Relaxed structures: Fm-3m SrCl2(111) on P-3m1 HfS2(0001)

7 cells of SrCl2(111) on 13 of HfS2(0001), with [3-1-2] along [7-5-20]; the film is strained by +0.5% and +0.5% in the plane and −0.4% along its normal. The learned potential PET-MAD placed the film on the substrate, for up to three pairs of terminations. DFT then relaxed up to 6 Å on each side of the interface, with the rest of the substrate held and the rest of the film rigid, and the same atoms of each slab alone.

The interface (70 Cl, 52 Hf, 104 S and 35 Sr atoms), relaxed in r2SCAN+rVV10:
261
Lattice="-3.6298 12.5741 0 -9.0746 -9.4306 0 0 0 56" pbc="T T F"
S -9.076 -5.247 7.217
S -5.446 -5.247 7.217
S -10.891 -2.104 7.217
S -7.261 -2.104 7.217
S -3.631 -2.104 7.217
S -9.076 1.04 7.217
S -5.446 1.04 7.217
S -1.817 1.04 7.217
S -10.891 4.183 7.217
S -7.261 4.183 7.217
S -3.631 4.183 7.217
S -5.446 7.327 7.217
S -3.631 10.47 7.217
Hf -7.265 -6.301 8.652
Hf -9.08 -3.157 8.652
Hf -5.45 -3.157 8.652
Hf -10.895 -0.014 8.652
Hf -7.265 -0.014 8.652
Hf -3.635 -0.014 8.652
Hf -9.08 3.13 8.652
Hf -5.45 3.13 8.652
Hf -1.82 3.13 8.652
Hf -7.265 6.273 8.652
Hf -3.635 6.273 8.652
Hf -5.45 9.417 8.652
Hf -3.635 12.56 8.652
S -9.078 -7.342 10.087
S -7.263 -4.199 10.087
S -9.078 -1.055 10.087
S -5.448 -1.055 10.087
S -1.818 -1.055 10.087
S -10.893 2.088 10.087
S -7.263 2.088 10.087
S -3.633 2.088 10.087
S -9.078 5.232 10.087
S -5.448 5.232 10.087
S -1.818 5.232 10.087
S -7.263 8.375 10.087
S -3.633 8.375 10.087
S -9.075 -5.239 13.098
S -5.445 -5.239 13.098
S -10.889 -2.096 13.098
S -7.26 -2.096 13.098
S -3.63 -2.096 13.098
S -9.075 1.048 13.098
S -5.445 1.048 13.098
S -1.815 1.048 13.098
S -10.889 4.191 13.098
S -7.26 4.191 13.098
S -3.63 4.191 13.098
S -5.445 7.335 13.098
S -3.63 10.478 13.098
Hf -7.26 -6.287 14.534
Hf -9.075 -3.143 14.534
Hf -5.445 -3.143 14.534
Hf -10.889 0 14.534
Hf -7.26 0 14.534
Hf -3.63 0 14.534
Hf 0 0 14.534
Hf -9.075 3.144 14.534
Hf -5.445 3.144 14.534
Hf -1.815 3.144 14.534
Hf -7.26 6.287 14.534
Hf -3.63 6.287 14.534
Hf -5.445 9.431 14.534
S -9.075 -7.335 15.97
S -7.26 -4.191 15.97
S -9.075 -1.048 15.97
S -5.445 -1.048 15.97
S -1.815 -1.048 15.97
S -10.889 2.096 15.97
S -7.26 2.096 15.97
S -3.63 2.096 15.97
S -9.075 5.239 15.97
S -5.445 5.239 15.97
S -1.815 5.239 15.97
S -7.26 8.383 15.97
S -3.63 8.383 15.97
S -9.075 -5.239 18.983
S -5.445 -5.239 18.983
S -10.889 -2.096 18.983
S -7.26 -2.096 18.983
S -3.63 -2.096 18.983
S -9.075 1.048 18.983
S -5.445 1.048 18.983
S -1.815 1.048 18.983
S -10.889 4.191 18.983
S -7.26 4.191 18.983
S -3.63 4.191 18.983
S -5.445 7.335 18.983
S -3.63 10.478 18.983
Hf -7.26 -6.287 20.419
Hf -9.075 -3.143 20.419
Hf -5.445 -3.143 20.419
Hf -10.889 0 20.419
Hf -7.26 0 20.419
Hf -3.63 0 20.419
Hf 0 0 20.419
Hf -9.075 3.144 20.419
Hf -5.445 3.144 20.419
Hf -1.815 3.144 20.419
Hf -7.26 6.287 20.419
Hf -3.63 6.287 20.419
Hf -5.445 9.431 20.419
S -9.075 -7.335 21.855
S -7.26 -4.191 21.855
S -9.075 -1.048 21.855
S -5.445 -1.048 21.855
S -1.815 -1.048 21.855
S -10.889 2.096 21.855
S -7.26 2.096 21.855
S -3.63 2.096 21.855
S -9.075 5.239 21.855
S -5.445 5.239 21.855
S -1.815 5.239 21.855
S -7.26 8.383 21.855
S -3.63 8.383 21.855
S -3.675 -2.083 24.777
S -1.817 1.106 24.798
S -10.854 4.236 24.844
S -5.45 7.301 24.813
S -3.603 10.484 24.757
S -9.066 -5.206 24.914
S -5.465 -5.231 24.875
S -10.87 -2.116 24.877
S -7.29 -2.083 24.9
S -9.053 1.063 24.861
S -5.481 1.086 24.854
S -7.257 4.198 24.878
S -3.634 4.201 24.882
Hf -3.624 0.015 26.212
Hf -0.003 0.006 26.195
Hf -5.45 9.45 26.163
Hf -7.261 -6.28 26.342
Hf -5.441 -3.124 26.293
Hf -10.898 0.013 26.254
Hf -7.256 0.016 26.33
Hf -9.079 3.151 26.31
Hf -5.445 3.16 26.331
Hf -1.817 3.153 26.315
Hf -7.265 6.306 26.297
Hf -3.64 6.308 26.303
Hf -9.079 -3.127 26.379
S -1.809 -1.048 27.598
S -9.083 -7.376 27.718
S -5.402 -1.023 27.711
S -10.933 2.103 27.676
S -3.619 2.068 27.721
S -7.222 8.432 27.675
S -3.668 8.435 27.662
S -7.233 -4.172 27.788
S -9.103 -1.004 27.766
S -7.266 2.112 27.77
S -9.066 5.248 27.762
S -1.843 5.246 27.781
S -5.452 5.271 27.753
Cl -9.032 -5.733 30.757
Cl -6.968 -1.267 30.761
Cl -2.034 -0.804 30.835
Cl -9.783 2.794 30.77
Cl -4.891 3.232 30.754
Cl -7.742 7.244 30.778
Cl -2.78 7.705 30.787
Sr -8.761 -8.582 31.821
Sr -6.705 -4.104 31.801
Sr -9.537 -0.069 31.81
Sr -4.629 0.389 31.816
Sr -7.471 4.424 31.808
Sr -2.54 4.878 31.805
Sr -5.399 8.905 31.823
Cl -9.282 -2.91 32.782
Cl -4.37 -2.468 32.768
Cl -7.207 1.578 32.776
Cl -2.288 2.046 32.771
Cl -10.072 5.628 32.776
Cl -5.136 6.071 32.772
Cl -3.057 10.563 32.765
Cl -8.773 -8.599 34.772
Cl -6.693 -4.108 34.77
Cl -9.547 -0.064 34.77
Cl -4.618 0.382 34.77
Cl -7.473 4.426 34.766
Cl -2.548 4.877 34.771
Cl -5.398 8.918 34.77
Sr -9.287 -2.909 35.764
Sr -4.361 -2.46 35.764
Sr -7.213 1.582 35.764
Sr -2.287 2.031 35.764
Sr -10.065 5.623 35.764
Sr -5.139 6.073 35.764
Sr -3.065 10.563 35.764
Cl -9.028 -5.753 36.756
Cl -6.954 -1.263 36.756
Cl -2.028 -0.814 36.756
Cl -9.806 2.779 36.756
Cl -4.88 3.228 36.756
Cl -7.732 7.27 36.756
Cl -2.806 7.719 36.756
Cl -9.287 -2.909 38.775
Cl -4.361 -2.46 38.775
Cl -7.213 1.582 38.775
Cl -2.287 2.031 38.775
Cl -10.065 5.623 38.775
Cl -5.139 6.072 38.775
Cl -3.065 10.563 38.775
Sr -9.028 -5.753 39.767
Sr -6.954 -1.262 39.767
Sr -2.028 -0.813 39.767
Sr -9.806 2.779 39.767
Sr -4.88 3.228 39.767
Sr -7.732 7.27 39.767
Sr -2.806 7.719 39.767
Cl -8.769 -8.598 40.76
Cl -6.695 -4.107 40.76
Cl -9.547 -0.065 40.76
Cl -4.62 0.384 40.76
Cl -7.473 4.426 40.76
Cl -2.546 4.875 40.76
Cl -5.398 8.916 40.76
Cl -9.028 -5.753 42.778
Cl -6.954 -1.262 42.778
Cl -2.028 -0.813 42.778
Cl -9.806 2.779 42.778
Cl -4.88 3.228 42.778
Cl -7.732 7.27 42.778
Cl -2.805 7.719 42.778
Sr -8.769 -8.597 43.771
Sr -6.695 -4.106 43.771
Sr -9.547 -0.065 43.771
Sr -4.62 0.384 43.771
Sr -7.473 4.426 43.771
Sr -2.546 4.875 43.771
Sr -5.398 8.917 43.771
Cl -9.287 -2.911 44.758
Cl -4.361 -2.462 44.758
Cl -7.213 1.58 44.758
Cl -2.287 2.029 44.758
Cl -10.065 5.622 44.758
Cl -5.139 6.071 44.758
Cl -3.065 10.561 44.758
Cl -8.769 -8.598 46.758
Cl -6.695 -4.107 46.758
Cl -9.547 -0.065 46.758
Cl -4.621 0.384 46.758
Cl -7.473 4.426 46.758
Cl -2.546 4.875 46.758
Cl -5.399 8.916 46.758
Sr -9.286 -2.913 47.744
Sr -4.36 -2.464 47.744
Sr -7.212 1.577 47.744
Sr -2.285 2.026 47.744
Sr -10.064 5.619 47.744
Sr -5.137 6.068 47.744
Sr -3.063 10.559 47.744
Cl -9.029 -5.752 48.833
Cl -6.955 -1.261 48.833
Cl -2.029 -0.812 48.833
Cl -9.807 2.781 48.833
Cl -4.88 3.23 48.833
Cl -7.732 7.272 48.833
Cl -2.806 7.721 48.833

The strained slab of Fm-3m SrCl2(111) alone (70 Cl and 35 Sr atoms), relaxed in r2SCAN+rVV10:
105
Lattice="-3.6298 12.5741 0 -9.0746 -9.4306 0 0 0 32" pbc="T T F"
Cl -9.03 -5.754 6.935
Cl -6.955 -1.264 6.935
Cl -2.029 -0.815 6.935
Cl -9.807 2.778 6.935
Cl -4.881 3.227 6.935
Cl -7.733 7.269 6.935
Cl -2.807 7.718 6.935
Sr -8.771 -8.598 8.023
Sr -6.697 -4.108 8.023
Sr -9.549 -0.066 8.023
Sr -4.623 0.383 8.023
Sr -7.475 4.425 8.023
Sr -2.549 4.874 8.023
Sr -5.401 8.915 8.023
Cl -9.289 -2.91 9.008
Cl -4.363 -2.461 9.008
Cl -7.215 1.58 9.008
Cl -2.289 2.03 9.008
Cl -10.067 5.622 9.008
Cl -5.141 6.071 9.008
Cl -3.067 10.562 9.008
Cl -8.769 -8.597 11.009
Cl -6.695 -4.106 11.009
Cl -9.547 -0.065 11.009
Cl -4.62 0.384 11.009
Cl -7.473 4.426 11.009
Cl -2.546 4.875 11.009
Cl -5.398 8.917 11.009
Sr -9.288 -2.909 11.995
Sr -4.361 -2.46 11.995
Sr -7.213 1.582 11.995
Sr -2.287 2.031 11.995
Sr -10.065 5.623 11.995
Sr -5.139 6.073 11.995
Sr -3.065 10.563 11.995
Cl -9.028 -5.753 12.988
Cl -6.954 -1.263 12.988
Cl -2.028 -0.814 12.988
Cl -9.806 2.779 12.988
Cl -4.88 3.228 12.988
Cl -7.732 7.27 12.988
Cl -2.806 7.719 12.988
Cl -9.287 -2.909 15.007
Cl -4.361 -2.46 15.007
Cl -7.213 1.582 15.007
Cl -2.287 2.031 15.007
Cl -10.065 5.623 15.007
Cl -5.139 6.072 15.007
Cl -3.065 10.563 15.007
Sr -9.028 -5.753 15.999
Sr -6.954 -1.262 15.999
Sr -2.028 -0.813 15.999
Sr -9.806 2.779 15.999
Sr -4.88 3.228 15.999
Sr -7.732 7.27 15.999
Sr -2.806 7.719 15.999
Cl -8.769 -8.598 16.992
Cl -6.695 -4.107 16.992
Cl -9.547 -0.065 16.992
Cl -4.621 0.384 16.992
Cl -7.473 4.426 16.992
Cl -2.546 4.875 16.992
Cl -5.399 8.916 16.992
Cl -9.028 -5.753 19.01
Cl -6.954 -1.263 19.01
Cl -2.028 -0.813 19.01
Cl -9.806 2.779 19.01
Cl -4.88 3.228 19.01
Cl -7.732 7.27 19.01
Cl -2.806 7.719 19.01
Sr -8.769 -8.597 20.003
Sr -6.695 -4.106 20.003
Sr -9.547 -0.065 20.003
Sr -4.621 0.384 20.003
Sr -7.473 4.426 20.003
Sr -2.546 4.875 20.003
Sr -5.399 8.917 20.003
Cl -9.288 -2.911 20.99
Cl -4.361 -2.462 20.99
Cl -7.213 1.58 20.99
Cl -2.287 2.029 20.99
Cl -10.065 5.622 20.99
Cl -5.139 6.071 20.99
Cl -3.065 10.561 20.99
Cl -8.769 -8.598 22.99
Cl -6.695 -4.107 22.99
Cl -9.547 -0.065 22.99
Cl -4.621 0.384 22.99
Cl -7.473 4.426 22.99
Cl -2.547 4.875 22.99
Cl -5.399 8.916 22.99
Sr -9.286 -2.913 23.976
Sr -4.36 -2.464 23.976
Sr -7.212 1.577 23.976
Sr -2.286 2.026 23.976
Sr -10.064 5.619 23.976
Sr -5.138 6.068 23.976
Sr -3.063 10.559 23.976
Cl -9.029 -5.752 25.065
Cl -6.955 -1.261 25.065
Cl -2.029 -0.812 25.065
Cl -9.807 2.781 25.065
Cl -4.881 3.23 25.065
Cl -7.733 7.272 25.065
Cl -2.807 7.721 25.065
